Relaxed surfaces of Hf4NiGe4 (C2/m)

Miller indices refer to the conventional cell with roughly a = 10.0 Å, b = 3.8 Å, c = 16.7 Å, beta = 105.8°. A slab's termination, or an adsorbate's site, needn't be the most stable one. Unless it was free, the lattice is the bulk crystal's, which may come from another functional.

A (20-1) slab (24 Ge, 24 Hf and 6 Ni atoms), relaxed in r2SCAN:
54
Lattice="3.852 0 0 1.926 16.1635 0 0 0 29.0957" pbc="T T F"
Ge 1.926 13.14 7.84
Ni 1.926 9.431 7.949
Ge 3.852 0.738 7.963
Ge 3.852 4.466 8.102
Ge 3.852 8.241 8.178
Hf 3.852 11.324 8.369
Hf 3.852 15.029 8.456
Hf 1.926 2.599 8.569
Hf 1.926 6.249 8.778
Hf 1.926 9.323 10.375
Hf 1.926 13.087 10.61
Hf 3.852 0.661 10.724
Ge 3.852 7.294 10.718
Hf 3.852 4.443 10.865
Ge 3.852 11.102 11.079
Ge 3.852 14.937 11.128
Ge 1.926 2.548 11.246
Ni 1.926 6.399 11.634
Ni 3.852 9.154 12.459
Ge 3.852 12.992 12.892
Ge 1.926 0.641 13.023
Ge 1.926 4.476 13.054
Ge 1.926 8.221 13.312
Hf 1.926 11.067 13.31
Hf 1.926 14.891 13.4
Hf 3.852 2.545 13.537
Hf 3.852 6.218 13.794
Hf 3.852 9.168 15.302
Hf 3.852 12.841 15.558
Hf 1.926 0.495 15.696
Hf 1.926 4.319 15.786
Ge 1.926 7.165 15.783
Ge 1.926 10.91 16.041
Ge 1.926 14.745 16.073
Ge 3.852 2.394 16.203
Ni 3.852 6.232 16.636
Ni 1.926 8.987 17.462
Ge 1.926 12.838 17.849
Ge 3.852 0.449 17.968
Ge 3.852 4.284 18.017
Hf 3.852 10.943 18.231
Ge 3.852 8.092 18.378
Hf 3.852 14.725 18.372
Hf 1.926 2.299 18.485
Hf 1.926 6.063 18.721
Hf 1.926 9.137 20.317
Hf 1.926 12.787 20.526
Hf 3.852 0.357 20.639
Hf 3.852 4.062 20.727
Ge 3.852 7.145 20.918
Ge 3.852 10.92 20.993
Ni 1.926 5.955 21.147
Ge 3.852 14.648 21.133
Ge 1.926 2.246 21.256

A (20-1) slab (24 Ge, 24 Hf and 6 Ni atoms), relaxed in r2SCAN:
54
Lattice="3.852 0 0 1.926 16.1635 0 0 0 28.3288" pbc="T T F"
Ge 3.852 15.234 7.6
Ge 3.852 7.529 7.758
Hf 1.926 9.453 7.793
Hf 1.926 13.384 7.913
Hf 3.852 0.923 8.013
Ge 1.926 2.914 7.955
Ge 3.852 11.378 8.006
Hf 3.852 4.81 8.188
Ni 1.926 6.772 8.871
Ni 3.852 9.451 9.602
Ge 3.852 13.315 9.999
Ge 1.926 0.913 10.084
Ge 1.926 4.753 10.217
Hf 1.926 11.389 10.45
Ge 1.926 8.566 10.547
Hf 1.926 15.174 10.498
Hf 3.852 2.828 10.608
Hf 3.852 6.552 10.886
Hf 3.852 9.488 12.465
Hf 3.852 13.155 12.7
Hf 1.926 0.819 12.812
Hf 1.926 4.624 12.948
Ge 1.926 7.462 12.936
Ge 1.926 11.243 13.192
Ge 1.926 15.064 13.202
Ge 3.852 2.706 13.314
Ni 3.852 6.537 13.752
Ni 1.926 9.316 14.577
Ge 1.926 13.146 15.014
Ge 3.852 0.788 15.127
Ge 3.852 4.61 15.137
Ge 3.852 8.391 15.393
Hf 3.852 11.228 15.381
Hf 3.852 15.033 15.517
Hf 1.926 2.697 15.629
Hf 1.926 6.365 15.864
Hf 1.926 9.301 17.443
Hf 1.926 13.025 17.721
Hf 3.852 0.679 17.83
Ge 3.852 7.286 17.782
Hf 3.852 4.464 17.879
Ge 3.852 11.1 18.112
Ge 3.852 14.939 18.245
Ge 1.926 2.537 18.33
Ni 1.926 6.402 18.727
Ni 3.852 9.081 19.458
Hf 1.926 11.042 20.14
Ge 1.926 4.474 20.323
Hf 1.926 14.93 20.316
Hf 3.852 2.468 20.415
Ge 3.852 12.938 20.373
Hf 3.852 6.4 20.536
Ge 1.926 8.324 20.571
Ge 1.926 0.619 20.729

A (001) slab (8 Ge, 8 Hf and 2 Ni atoms), relaxed in r2SCAN with the first 6 atoms held:
18
Lattice="3.852 0 0 1.926 4.9574 0 0 0 29.287" pbc="T T F"
Ge 3.852 1.502 12.228
Ge 3.852 3.962 13.242
Ni 1.926 4.869 14.113
Hf 1.926 2.011 14.234
Ge 3.852 1.336 16.008
Hf 3.852 4.075 16.072
Ge 1.926 0.61 7.314
Hf 1.926 3.489 7.741
Hf 3.852 1.397 9.347
Ge 3.852 4.202 9.477
Hf 1.926 3.433 11.213
Ni 1.926 0.576 11.416
Hf 1.926 1.917 17.921
Ge 1.926 4.593 17.988
Ge 3.852 1.429 19.827
Hf 3.852 4.126 19.956
Hf 1.926 1.978 21.577
Ge 1.926 4.849 21.95

A (114) slab (40 Ge, 40 Hf and 10 Ni atoms), relaxed in r2SCAN:
90
Lattice="5.3183 0 0 1.4316 22.7192 0 0 0 26.5591" pbc="T T F"
Ge 1.32 5.053 7.328
Ge 2.674 10.192 7.435
Ge 4.015 15.369 7.638
Ge 5.367 20.534 7.7
Hf 2.576 7.516 7.814
Ni 5.291 3.213 7.894
Hf 3.783 12.724 8.05
Hf 5.1 0.385 8.183
Ge 1.037 12.056 8.152
Hf 5.14 17.916 8.205
Ni 5.225 6.907 8.319
Hf 5.187 9.555 8.359
Ge 2.391 17.246 8.376
Ge 3.771 5.049 8.5
Hf 2.576 2.539 8.561
Hf 1.202 14.774 8.585
Ge 3.845 22.478 8.572
Hf 2.551 19.992 8.722
Ge 5.336 2.428 9.997
Ge 1.293 7.703 10.098
Hf 1.226 4.988 10.228
Hf 2.461 10.223 10.309
Ni 3.756 0.75 10.447
Ge 2.607 12.946 10.383
Hf 3.795 15.435 10.503
Ge 3.982 18.161 10.544
Hf 5.229 20.658 10.586
Hf 3.87 7.032 10.731
Ni 3.888 4.255 10.796
Ge 4.962 9.572 11.034
Hf 5.183 12.307 10.971
Hf 2.578 22.703 11.093
Hf 1.228 17.547 11.18
Ge 2.349 2.561 11.327
Ge 0.975 14.816 11.262
Ge 2.445 20.028 11.433
Ge 5.2 5.186 12.582
Ge 5.364 22.637 12.6
Hf 5.124 2.49 12.794
Hf 1.092 7.684 12.828
Ge 1.31 10.436 12.831
Ge 2.673 15.684 13.043
Hf 2.459 12.937 13.076
Ni 3.793 21.025 13.095
Hf 2.432 4.551 13.3
Hf 3.832 18.167 13.259
Ni 2.471 1.694 13.464
Ge 3.591 7.035 13.517
Hf 3.805 9.782 13.483
Ge 4.954 12.283 13.729
Hf 5.172 15.034 13.731
Hf 6.458 20.228 13.765
Ge 0.899 0.081 13.959
Ge 6.382 17.532 13.977
Ge 3.818 2.69 15.126
Ge 3.914 20.157 15.232
Ge 5.289 7.902 15.297
Hf 5.036 5.171 15.379
Hf 3.686 0.015 15.466
Ge 1.302 13.146 15.525
Hf 1.081 10.411 15.588
Hf 2.394 15.686 15.828
Ni 2.375 18.463 15.763
Hf 1.034 2.06 15.973
Ge 2.281 4.557 16.015
Hf 2.468 7.283 16.056
Ni 2.507 21.968 16.112
Ge 3.657 9.772 16.176
Hf 3.803 12.495 16.25
Hf 5.038 17.73 16.331
Ge 4.97 15.015 16.461
Ge 6.246 20.29 16.562
Hf 3.712 2.727 17.837
Ge 2.419 0.24 17.987
Hf 5.061 7.945 17.974
Hf 3.688 20.179 17.998
Ge 2.493 17.669 18.059
Ge 3.873 5.472 18.183
Hf 1.076 13.163 18.2
Ni 1.039 15.811 18.24
Hf 1.124 4.803 18.354
Ge 5.227 10.663 18.407
Hf 6.481 22.333 18.376
Hf 2.481 9.994 18.509
Hf 3.688 15.202 18.746
Ni 6.291 19.505 18.665
Ge 0.897 2.184 18.859
Ge 2.249 7.349 18.921
Ge 3.589 12.526 19.124
Ge 4.944 17.666 19.231

A (100) slab (24 Ge, 24 Hf and 6 Ni atoms), relaxed in r2SCAN:
54
Lattice="3.852 0 0 0 16.7573 0 0 0 30.2913" pbc="T T F"
Ge 0 6.133 7.611
Hf 1.926 7.933 8.052
Ge 0 2.452 8.519
Hf 1.926 4.412 8.618
Ge 0 9.65 9.299
Ge 0 15.534 9.448
Hf 1.926 0.772 9.504
Hf 0 6.822 10.323
Ni 0 11.953 10.389
Ni 1.926 8.794 10.474
Hf 1.926 13.935 10.486
Hf 0 3.152 11.192
Ge 1.926 5.098 11.212
Ge 1.926 11.084 11.253
Ge 1.926 1.445 12.098
Hf 0 16.269 12.116
Ge 1.926 7.481 12.432
Hf 0 9.362 12.48
Hf 0 12.597 12.957
Ge 1.926 14.504 13.14
Ge 1.926 3.795 13.407
Hf 0 5.761 13.406
Ge 1.926 10.847 14.079
Ge 1.926 0.108 14.315
Hf 0 2.078 14.295
Hf 1.926 8.186 15.046
Ni 1.926 13.098 15.052
Ni 0 10.242 15.239
Hf 0 15.154 15.245
Hf 1.926 4.505 15.997
Ge 0 6.475 15.976
Ge 0 12.493 16.212
Hf 1.926 0.821 16.885
Ge 0 2.787 16.885
Ge 0 8.836 17.151
Hf 1.926 10.743 17.334
Hf 1.926 13.978 17.811
Ge 0 15.859 17.86
Ge 0 5.138 18.193
Hf 1.926 7.071 18.176
Ge 0 12.256 19.039
Ge 0 1.485 19.079
Hf 1.926 3.431 19.1
Hf 0 9.405 19.805
Ni 0 14.546 19.818
Ni 1.926 11.387 19.903
Hf 1.926 16.518 19.968
Hf 0 5.81 20.788
Ge 1.926 7.806 20.843
Ge 1.926 13.69 20.992
Hf 0 2.171 21.673
Ge 1.926 4.131 21.773
Hf 0 15.407 22.239
Ge 1.926 0.45 22.681
